Relaxed point defects in NbV3O10 (P-4m2)

Each is one defect in a periodic cell, named by the atoms that it adds and removes. Nearby atoms may have rearranged, and its site needn't be the most stable one. Unless it was free, the lattice is the bulk crystal's, which may come from another functional.

One interstitial H atom (HNb6O60V18, charge +1), loosely relaxed in HSE06:
85
Lattice="6.6065 -6.6065 4.109 -6.6065 -6.6065 -4.109 6.6065 0 -8.218" pbc="T T T"
O 1.471 -6.535 -9.43
O 3.182 -4.645 -9.227
O 3.231 -8.429 -9.148
O -1.557 -6.747 -9.11
O 5.045 -6.532 -9.084
V 3.217 -6.607 -8.858
V 3.26 -9.889 -8.23
Nb 0.036 -6.582 -8.219
V 3.332 -3.286 -8.2
V 6.632 -3.359 -7.594
V 6.461 -9.961 -7.535
O 1.914 -9.988 -7.282
O -3.52 -6.607 -7.26
O 3.052 -6.54 -7.285
O 4.76 -3.435 -7.29
O 1.854 -3.216 -7.262
O 4.701 -9.799 -7.242
O 6.815 -8.181 -7.24
O 0.229 -8.091 -7.174
O -0.019 -5.044 -7.175
O 6.542 -1.556 -7.232
O 6.749 -5.129 -7.098
O 6.441 -11.731 -7.05
H 8.814 -10.678 -6.387
O -1.464 -6.713 -5.302
O 5.122 -6.589 -5.307
O 6.643 -9.864 -5.069
O -0.002 -9.79 -5.072
O 3.28 -8.446 -5.055
O 9.941 -4.713 -5.056
O 6.586 -3.277 -5.058
O 0.086 -3.208 -5.069
O 3.221 -1.929 -5.066
O 3.309 -11.376 -5.037
O 9.985 -8.483 -5
O 8.167 -6.645 -5.004
O -5.066 -6.496 -4.99
O 1.542 -6.485 -4.977
O 3.398 -4.698 -5.047
V -3.216 -6.555 -4.756
V 3.374 -6.653 -4.733
V 9.984 -6.551 -4.725
V 3.294 -9.903 -4.102
Nb -0.054 -6.616 -4.081
Nb 6.56 -6.57 -4.107
Nb 13.166 -6.591 -4.087
V 3.313 -3.303 -4.131
V -0.002 -9.875 -3.49
V 6.685 -9.866 -3.479
V 0.111 -3.287 -3.484
V 6.526 -3.259 -3.473
O -1.902 -3.115 -3.293
O -1.885 -9.895 -3.172
O 1.873 -9.896 -3.168
O 4.676 -9.902 -3.184
O -3.068 -6.558 -3.174
O 3.533 -6.62 -3.157
O 1.867 -3.443 -3.152
O 4.764 -3.152 -3.16
O 6.454 -8.087 -3.064
O 10.13 -6.557 -3.148
O -0.247 -5.057 -3.115
O -0.038 -8.121 -2.971
O 6.541 -5.055 -3.038
O 0.121 -1.521 -2.964
O 8.079 -6.661 -1.163
O 1.464 -6.507 -1.217
O 3.44 -11.344 -1.013
O 3.36 -4.721 -0.971
O 0.019 -3.425 -0.958
O -0.039 -10.062 -0.895
O 3.058 -8.486 -0.937
O 5.03 -6.771 -0.904
O 3.268 -1.851 -0.936
V 9.829 -6.557 -0.621
V 3.226 -6.506 -0.648
V 3.336 -9.89 -0.083
Nb 6.621 -6.663 0.011
Nb 0.061 -6.607 0.006
V 3.31 -3.264 -0.007
O 3.068 -6.542 0.929
O 1.899 -3.276 0.94
O 1.913 -10.182 1.03
O 6.621 -5.082 0.961
O 5.12 -6.583 2.929

One interstitial H atom (HNb6O60V18, atomic moments summing to 1 μB), loosely relaxed in HSE06:
85
Lattice="6.6065 -6.6065 4.109 -6.6065 -6.6065 -4.109 6.6065 0 -8.218" pbc="T T T"
O 1.45 -6.501 -9.414
O 3.153 -4.629 -9.225
O 3.198 -8.406 -9.132
O -1.572 -6.765 -9.103
O 5.01 -6.484 -9.085
V 3.208 -6.63 -8.839
V 3.255 -9.884 -8.19
Nb 0.021 -6.578 -8.214
V 3.315 -3.281 -8.201
V 6.56 -9.975 -7.589
V 6.616 -3.366 -7.594
O 4.637 -9.801 -7.275
O 6.774 -8.088 -7.299
O -3.54 -6.609 -7.268
O 3.036 -6.542 -7.262
O 4.756 -3.428 -7.295
O 1.823 -3.2 -7.266
O 1.894 -9.978 -7.21
O 0.227 -8.08 -7.16
O -0.04 -5.03 -7.186
O 6.563 -1.572 -7.24
O 6.371 -11.823 -7.101
O 6.753 -5.111 -7.06
H 8.857 -10.686 -6.383
O -1.453 -6.706 -5.295
O 5.109 -6.595 -5.339
O 6.644 -9.866 -5.108
O 3.258 -8.442 -5.053
O 6.646 -3.253 -5.06
O 3.208 -1.937 -5.057
O 3.293 -11.387 -5.045
O -0.03 -9.78 -4.992
O 9.965 -8.502 -5.009
O 8.145 -6.698 -4.998
O -5.03 -6.474 -4.996
O 1.54 -6.472 -4.963
O 3.405 -4.695 -5.046
O 9.892 -4.735 -5.031
O 0.112 -3.189 -5.049
V -3.224 -6.566 -4.745
V 3.376 -6.649 -4.743
V 9.974 -6.524 -4.725
V 3.28 -9.908 -4.112
Nb -0.054 -6.614 -4.07
Nb 6.54 -6.577 -4.125
Nb 13.155 -6.613 -4.126
V 3.336 -3.306 -4.116
V 6.675 -9.862 -3.513
V 0.137 -3.285 -3.466
V 6.588 -3.254 -3.477
V -0.019 -9.874 -3.408
O -1.88 -3.092 -3.29
O 1.887 -9.901 -3.152
O 4.67 -9.909 -3.208
O -3.068 -6.562 -3.164
O 3.567 -6.614 -3.168
O 4.79 -3.149 -3.176
O -1.887 -9.898 -3.101
O 6.413 -8.095 -3.082
O 10.124 -6.575 -3.147
O -0.25 -5.052 -3.113
O 6.537 -5.058 -3.063
O 1.89 -3.458 -3.128
O -0.031 -8.1 -2.932
O 0.152 -1.523 -2.934
O 8.07 -6.674 -1.182
O 1.497 -6.478 -1.245
O 3.486 -11.332 -1.005
O 0.023 -10.075 -0.968
O 3.416 -4.718 -0.952
O 0.013 -3.463 -0.96
O 3.077 -8.481 -0.947
O 5.038 -6.781 -0.882
O 3.311 -1.853 -0.923
V 9.821 -6.565 -0.63
V 3.214 -6.52 -0.647
V 3.362 -9.887 -0.087
Nb 6.631 -6.676 0.017
Nb 0.054 -6.559 -0.021
V 3.334 -3.273 0.008
O 3.032 -6.546 0.928
O 1.912 -3.285 0.917
O 1.947 -10.188 1.029
O 6.638 -5.102 0.966
O 5.082 -6.613 2.898
